Relaxed structures from a DFT study of ZrCl4 adsorbed on Si0.5Ge0.5(100)-(2×1), with one Cl on each dimer atom

They can include metastable forms and reference structures, such as a clean host or a free molecule. Learned potentials proposed many of the starting structures, and made any amorphous part.

A slab (Cl12Ge28H16Si28Zr), relaxed in r2SCAN+rVV10 with the first 32 atoms held:
85
Lattice="11.0667 0 0 0 11.0667 0 0 0 32" pbc="T T F"
H 3.596 0.844 5.008
H 9.13 0.837 5.006
H 4.705 1.918 5.013
H 10.255 1.961 5.027
H 0.814 3.579 5.035
H 6.37 3.603 5.013
H 1.926 4.693 5.019
H 7.489 4.716 5.039
H 9.122 6.337 5.039
H 3.593 6.367 5
H 4.722 7.495 5.027
H 10.248 7.492 5.04
H 0.82 9.111 5.042
H 6.348 9.117 5.04
H 1.931 10.231 5.012
H 7.464 10.232 5.009
Ge 2.767 0 5.954
Ge 8.3 0 5.954
Si 0 2.767 5.954
Ge 5.533 2.767 5.954
Ge 2.767 5.533 5.954
Si 8.3 5.533 5.954
Si 0 8.3 5.954
Si 5.533 8.3 5.954
Si 1.383 1.383 7.337
Ge 6.917 1.383 7.337
Si 4.15 4.15 7.337
Ge 9.683 4.15 7.337
Si 1.383 6.917 7.337
Si 6.917 6.917 7.337
Ge 4.15 9.683 7.337
Ge 9.683 9.683 7.337
Si 2.725 2.805 8.668
Si 0.048 5.513 8.697
Ge 5.536 5.533 8.717
Ge 2.753 8.28 8.735
Si 8.259 8.301 8.682
Si 5.546 11.048 8.71
Ge 0.002 0.043 8.757
Ge 8.331 2.742 8.778
Ge 4.114 1.383 9.988
Ge 9.66 6.896 9.986
Si 1.366 4.126 10.121
Si 6.936 4.16 10.059
Si 1.402 9.701 10.059
Si 9.715 1.402 10.215
Ge 4.162 6.923 10.209
Ge 6.904 9.665 10.155
Ge 5.537 2.774 11.369
Si 8.281 5.536 11.37
Ge 11.057 8.319 11.364
Si 2.77 11.056 11.376
Si 0.035 2.767 11.566
Ge 2.729 5.492 11.592
Si 5.536 8.308 11.627
Ge 8.336 11.063 11.611
Si 1.435 1.297 12.825
Si 6.968 6.842 12.836
Si 4.105 9.769 12.848
Ge 6.832 1.416 12.928
Ge 4.221 4.101 12.936
Ge 9.652 4.228 12.862
Ge 1.295 6.964 12.922
Si 9.778 9.634 12.887
Si 5.013 0.448 14.132
Ge 3.269 2.185 14.112
Ge 7.762 3.324 14.135
Si 6.042 5.096 14.127
Ge 8.815 7.78 14.061
Ge 2.251 8.88 14.096
Si 0.483 10.608 14.081
Si 10.548 6.034 14.151
Cl 11.033 0.068 15.99
Cl 5.569 5.627 16.045
Cl 2.71 2.688 16.139
Cl 10.992 5.536 16.081
Cl 8.155 8.348 16.055
Cl 2.777 8.391 16.134
Cl 5.494 11.017 16.055
Cl 8.272 2.836 16.177
Cl 11.026 8.275 18.573
Cl 8.257 10.947 18.555
Cl 7.368 7.267 19.325
Zr 8.988 8.934 19.477
Cl 9.35 9.322 21.735

A slab (Cl12Ge28H16Si28Zr), relaxed in r2SCAN+rVV10 with the first 32 atoms held:
85
Lattice="11.0667 0 0 0 11.0667 0 0 0 32" pbc="T T F"
H 3.596 0.844 5.008
H 9.13 0.837 5.006
H 4.705 1.918 5.013
H 10.255 1.961 5.027
H 0.814 3.579 5.035
H 6.37 3.603 5.013
H 1.926 4.693 5.019
H 7.489 4.716 5.039
H 9.122 6.337 5.039
H 3.593 6.367 5
H 4.722 7.495 5.027
H 10.248 7.492 5.04
H 0.82 9.111 5.042
H 6.348 9.117 5.04
H 1.931 10.231 5.012
H 7.464 10.232 5.009
Ge 2.767 0 5.954
Ge 8.3 0 5.954
Si 0 2.767 5.954
Ge 5.533 2.767 5.954
Ge 2.767 5.533 5.954
Si 8.3 5.533 5.954
Si 0 8.3 5.954
Si 5.533 8.3 5.954
Si 1.383 1.383 7.337
Ge 6.917 1.383 7.337
Si 4.15 4.15 7.337
Ge 9.683 4.15 7.337
Si 1.383 6.917 7.337
Si 6.917 6.917 7.337
Ge 4.15 9.683 7.337
Ge 9.683 9.683 7.337
Si 2.725 2.805 8.666
Si 0.047 5.513 8.698
Ge 5.537 5.532 8.716
Ge 2.753 8.28 8.736
Si 8.258 8.301 8.681
Si 5.547 11.047 8.71
Ge 0.001 0.044 8.756
Ge 8.332 2.743 8.78
Ge 4.115 1.385 9.985
Ge 9.657 6.897 9.986
Si 1.366 4.124 10.121
Si 6.937 4.164 10.061
Si 1.399 9.703 10.058
Si 9.715 1.399 10.216
Ge 4.165 6.922 10.207
Ge 6.907 9.664 10.157
Ge 5.538 2.775 11.367
Si 8.279 5.54 11.376
Ge 11.05 8.324 11.362
Si 2.768 11.06 11.371
Si 0.035 2.764 11.567
Ge 2.732 5.489 11.587
Si 5.54 8.304 11.628
Ge 8.339 11.06 11.616
Si 1.436 1.295 12.828
Si 4.106 9.772 12.836
Ge 6.833 1.415 12.925
Ge 4.221 4.098 12.935
Ge 9.653 4.227 12.86
Si 6.97 6.845 12.852
Ge 1.29 6.959 12.905
Si 9.774 9.626 12.901
Si 5.015 0.445 14.127
Ge 3.271 2.184 14.115
Ge 7.762 3.323 14.133
Si 6.039 5.093 14.131
Si 10.551 6.032 14.147
Ge 8.814 7.776 14.095
Ge 2.248 8.876 14.066
Si 0.482 10.607 14.088
Cl 11.063 0.065 16.005
Cl 5.561 5.614 16.05
Cl 5.502 10.989 16.042
Cl 2.719 2.699 16.139
Cl 11.029 5.522 16.066
Cl 2.865 8.286 16.073
Cl 8.252 8.313 16.112
Cl 8.279 2.837 16.173
Cl 0.079 8.263 18.536
Cl 2.834 10.97 18.633
Cl 3.791 7.226 19.136
Zr 2.157 8.876 19.391
Cl 1.854 9.101 21.678

A slab (Cl12Ge28H16Si28Zr), relaxed in r2SCAN+rVV10 with the first 32 atoms held:
85
Lattice="11.0667 0 0 0 11.0667 0 0 0 32" pbc="T T F"
H 3.596 0.844 5.008
H 9.13 0.837 5.006
H 4.705 1.918 5.013
H 10.255 1.961 5.027
H 0.814 3.579 5.035
H 6.37 3.603 5.013
H 1.926 4.693 5.019
H 7.489 4.716 5.039
H 9.122 6.337 5.039
H 3.593 6.367 5
H 4.722 7.495 5.027
H 10.248 7.492 5.04
H 0.82 9.111 5.042
H 6.348 9.117 5.04
H 1.931 10.231 5.012
H 7.464 10.232 5.009
Ge 2.767 0 5.954
Ge 8.3 0 5.954
Si 0 2.767 5.954
Ge 5.533 2.767 5.954
Ge 2.767 5.533 5.954
Si 8.3 5.533 5.954
Si 0 8.3 5.954
Si 5.533 8.3 5.954
Si 1.383 1.383 7.337
Ge 6.917 1.383 7.337
Si 4.15 4.15 7.337
Ge 9.683 4.15 7.337
Si 1.383 6.917 7.337
Si 6.917 6.917 7.337
Ge 4.15 9.683 7.337
Ge 9.683 9.683 7.337
Si 2.725 2.81 8.668
Si 0.054 5.513 8.699
Ge 5.529 5.534 8.716
Ge 2.753 8.275 8.736
Si 8.263 8.297 8.68
Si 5.542 11.052 8.71
Ge 0.006 0.038 8.755
Ge 8.326 2.748 8.779
Ge 4.114 1.397 9.989
Ge 9.671 6.897 9.989
Si 1.385 4.141 10.131
Si 6.923 4.165 10.061
Si 1.401 9.692 10.062
Ge 6.896 9.652 10.142
Si 9.724 1.408 10.2
Ge 4.143 6.903 10.217
Ge 5.513 2.801 11.389
Si 8.275 5.543 11.358
Ge 0.009 8.3 11.387
Si 2.767 11.061 11.363
Si 0.053 2.775 11.549
Si 5.524 8.287 11.613
Ge 8.338 11.058 11.565
Ge 2.738 5.48 11.659
Si 1.446 1.311 12.816
Ge 9.657 4.225 12.827
Si 6.956 6.835 12.833
Si 9.763 9.642 12.849
Si 4.105 9.762 12.821
Ge 6.84 1.398 12.868
Ge 4.231 4.096 13.042
Ge 1.288 6.946 13.012
Si 5.059 0.414 14.095
Ge 3.295 2.115 14.146
Ge 7.8 3.265 14.088
Si 10.447 6.057 14.142
Ge 8.767 7.833 14.052
Ge 2.212 8.951 14.061
Si 0.434 10.651 14.051
Si 6.13 5.064 14.16
Cl 2.721 5.625 15.529
Cl 10.971 0.064 15.963
Cl 5.621 10.973 15.992
Cl 8.318 2.695 16.106
Cl 10.549 5.514 16.136
Cl 6 5.577 16.134
Cl 8.259 8.415 16.067
Cl 2.76 2.298 16.226
Cl 2.798 8.853 16.203
Zr 2.076 6.495 17.697
Cl 0.387 7.955 18.413
Cl 1.532 4.517 18.794
Cl 4.016 7.078 18.836
